Relaxed surfaces of Bi2Zr5O13 (P21/c)

Miller indices refer to the conventional cell with roughly a = 5.2 Å, b = 5.2 Å, c = 39.4 Å, beta = 98.7°. A slab's termination, or an adsorbate's site, needn't be the most stable one. Unless it was free, the lattice is the bulk crystal's, which may come from another functional.

A (100) slab (24 Bi, 156 O and 60 Zr atoms), relaxed in r2SCAN with the first 140 atoms held:
240
Lattice="5.2172 0 0 0 39.3573 0 0 0 33.2985" pbc="T T F"
O 1.16 2.19 11.947
O 1.449 21.869 11.947
Zr 4.821 14.018 12.491
Zr 3.005 33.697 12.491
Zr 4.813 8.678 12.645
Zr 2.644 11.355 12.605
Zr 3.013 28.357 12.645
Zr 5.182 31.034 12.605
Zr 4.831 3.319 12.738
Zr 2.648 6.01 12.706
Bi 2.578 16.929 12.657
Zr 2.995 22.998 12.738
Zr 5.178 25.689 12.706
Bi 0.031 36.607 12.657
Bi 2.601 0.588 12.777
Bi 0.008 20.266 12.777
O 4.156 15.861 13.466
O 3.67 35.539 13.466
O 3.365 13.111 13.641
O 3.526 19.077 13.604
O 4.461 32.79 13.641
O 4.3 38.756 13.604
O 4.076 10.401 13.716
O 3.75 30.079 13.716
O 4.052 5.002 13.836
O 3.385 7.716 13.773
O 3.774 24.681 13.836
O 4.441 27.394 13.773
O 3.399 2.233 13.851
O 4.427 21.912 13.851
O 1.444 11.492 14.305
O 0.791 14.261 14.29
O 1.165 31.171 14.305
O 1.818 33.94 14.29
O 1.468 6.094 14.425
O 0.776 8.779 14.368
O 1.141 25.772 14.425
O 1.833 28.457 14.368
O 0.756 3.383 14.5
O 1.691 17.096 14.537
O 1.852 23.062 14.5
O 0.917 36.774 14.537
O 1.548 0.634 14.676
O 1.061 20.312 14.676
Zr 0.039 10.484 15.435
Zr 2.223 13.175 15.403
Bi 5.209 15.907 15.364
Zr 2.57 30.163 15.435
Zr 0.386 32.854 15.403
Bi 2.617 35.585 15.364
Zr 0.035 5.139 15.536
Zr 2.205 7.816 15.496
Bi 2.639 19.244 15.484
Zr 2.573 24.818 15.536
Zr 0.404 27.495 15.496
Bi 5.187 38.923 15.484
Zr 2.213 2.476 15.65
Zr 0.396 22.155 15.65
O 3.769 14.304 16.194
O 4.057 33.983 16.194
O 3.739 11.72 16.327
O 4.087 31.399 16.327
O 3.82 1.13 16.444
O 3.761 6.415 16.441
O 3.706 9.076 16.387
O 4.006 20.809 16.444
O 4.065 26.093 16.441
O 4.12 28.755 16.387
O 3.686 3.757 16.499
O 4.14 23.436 16.499
O 1.077 11.941 16.799
O 1.532 31.62 16.799
O 1.097 6.622 16.911
O 1.152 9.284 16.857
O 1.212 14.568 16.855
O 1.512 26.301 16.911
O 1.457 28.962 16.857
O 1.397 34.247 16.855
O 1.13 3.978 16.972
O 1.479 23.657 16.972
O 1.16 1.394 17.104
O 1.449 21.073 17.104
Zr 4.821 13.222 17.649
Zr 3.005 32.9 17.649
Zr 4.813 7.882 17.803
Zr 2.644 10.559 17.762
Bi 2.578 16.133 17.815
Zr 3.013 27.561 17.803
Zr 5.182 30.238 17.762
Bi 0.031 35.811 17.815
Zr 4.831 2.523 17.896
Zr 2.648 5.214 17.864
Bi 0.008 19.47 17.935
Zr 2.995 22.202 17.896
Zr 5.178 24.893 17.864
Bi 2.601 39.149 17.935
O 4.156 15.065 18.623
O 3.67 34.743 18.623
O 3.365 12.315 18.799
O 3.526 18.281 18.762
O 4.461 31.994 18.799
O 4.3 37.96 18.762
O 3.385 6.919 18.93
O 4.076 9.605 18.873
O 4.441 26.598 18.93
O 3.75 29.283 18.873
O 3.399 1.437 19.009
O 4.052 4.206 18.994
O 4.427 21.116 19.009
O 3.774 23.885 18.994
O 0.791 13.465 19.447
O 1.818 33.144 19.447
O 0.776 7.983 19.526
O 1.444 10.696 19.462
O 1.833 27.661 19.526
O 1.165 30.375 19.462
O 1.468 5.298 19.582
O 1.141 24.976 19.582
O 0.756 2.587 19.657
O 1.691 16.3 19.694
O 1.852 22.266 19.657
O 0.917 35.978 19.694
O 1.061 19.516 19.833
O 1.548 39.195 19.833
Bi 5.209 15.111 20.521
Bi 2.617 34.789 20.521
Zr 0.039 9.688 20.592
Zr 2.223 12.379 20.56
Bi 2.639 18.448 20.641
Zr 2.57 29.367 20.592
Zr 0.386 32.058 20.56
Bi 5.187 38.127 20.641
Zr 0.035 4.343 20.694
Zr 2.205 7.02 20.653
Zr 2.573 24.022 20.694
Zr 0.404 26.698 20.653
Zr 2.213 1.68 20.807
Zr 0.396 21.359 20.807
O 3.769 13.508 21.352
O 4.057 33.187 21.352
Bi 2.633 1.688 7.638
Bi 0.267 36.554 7.626
O 3.519 36.263 8.127
O 4.046 0.328 8.31
O 3.337 3.206 8.722
O 1.07 35.131 9.028
O 0.933 37.786 9.123
O 1.184 9.994 9.262
O 1.015 12.89 9.308
O 1.559 29.513 9.293
O 1.496 32.33 9.265
O 1.435 1.502 9.368
O 1.251 7.169 9.356
O 1.243 26.732 9.351
O 0.796 4.368 9.454
O 1.712 23.922 9.473
Bi 2.576 36.426 9.975
Bi 5.056 0.443 10.137
Zr 0.211 11.324 10.312
Zr 2.422 30.957 10.345
Zr 2.186 3.348 10.439
Zr 2.092 8.618 10.418
Zr 2.402 25.58 10.411
Zr 0.508 28.276 10.421
Zr 0.444 33.621 10.388
Zr 0.151 5.932 10.452
Zr 2.198 13.936 10.578
Zr 0.412 23.013 10.725
O 3.893 34.699 10.845
O 3.827 15.027 10.991
O 3.774 9.893 11.121
O 3.673 12.488 11.119
O 4.095 29.563 11.144
O 4.145 32.182 11.092
O 3.734 7.241 11.199
O 4.036 26.92 11.196
O 3.801 1.913 11.278
O 3.676 4.589 11.332
O 4.107 21.767 11.27
O 4.144 24.343 11.311
O 1.256 15.248 11.749
O 1.35 34.926 11.712
O 1.164 10.04 11.794
O 1.077 12.623 11.819
O 1.449 29.712 11.812
O 1.539 32.334 11.787
O 1.123 4.807 11.927
O 1.099 7.417 11.872
O 1.468 24.462 11.94
O 1.497 27.071 11.852
O 3.707 8.282 21.426
O 3.731 10.892 21.371
O 4.106 27.984 21.446
O 4.077 30.593 21.358
O 3.865 0.45 21.55
O 3.686 3.075 21.48
O 3.773 5.659 21.505
O 4.148 22.722 21.512
O 4.058 25.344 21.486
O 3.959 20.13 21.586
O 1.067 11.109 21.966
O 1.192 13.785 22.021
O 1.535 30.712 21.988
O 1.498 33.289 22.029
O 1.126 8.458 22.099
O 1.428 28.135 22.102
O 1.065 3.211 22.18
O 1.166 5.806 22.178
O 1.537 22.873 22.206
O 1.487 25.492 22.154
O 1.219 0.671 22.307
O 1.284 20.356 22.454
Zr 3.02 32.042 22.574
Zr 4.807 1.763 22.721
Zr 2.759 9.767 22.847
Zr 4.7 7.081 22.88
Zr 4.795 12.35 22.86
Zr 3.053 21.434 22.911
Zr 3.116 26.779 22.877
Zr 5.011 29.475 22.888
Zr 2.819 4.374 22.986
Zr 5.031 24.098 22.954
Bi 2.447 15.256 23.162
Bi 5.185 18.629 23.324
O 3.404 11.33 23.844
O 4.321 31.134 23.825
O 3.86 8.529 23.943
O 4.044 14.197 23.931
O 3.851 28.324 23.948
O 3.623 2.808 23.99
O 3.792 5.705 24.037
O 4.105 22.725 24.033
O 4.168 25.543 24.006
O 3.542 17.27 24.175
O 3.679 19.925 24.271
O 0.729 12.492 24.576
O 1.437 15.37 24.988
O 0.911 18.792 25.171
Bi 0.024 14.011 25.66
Bi 2.875 18.501 25.672
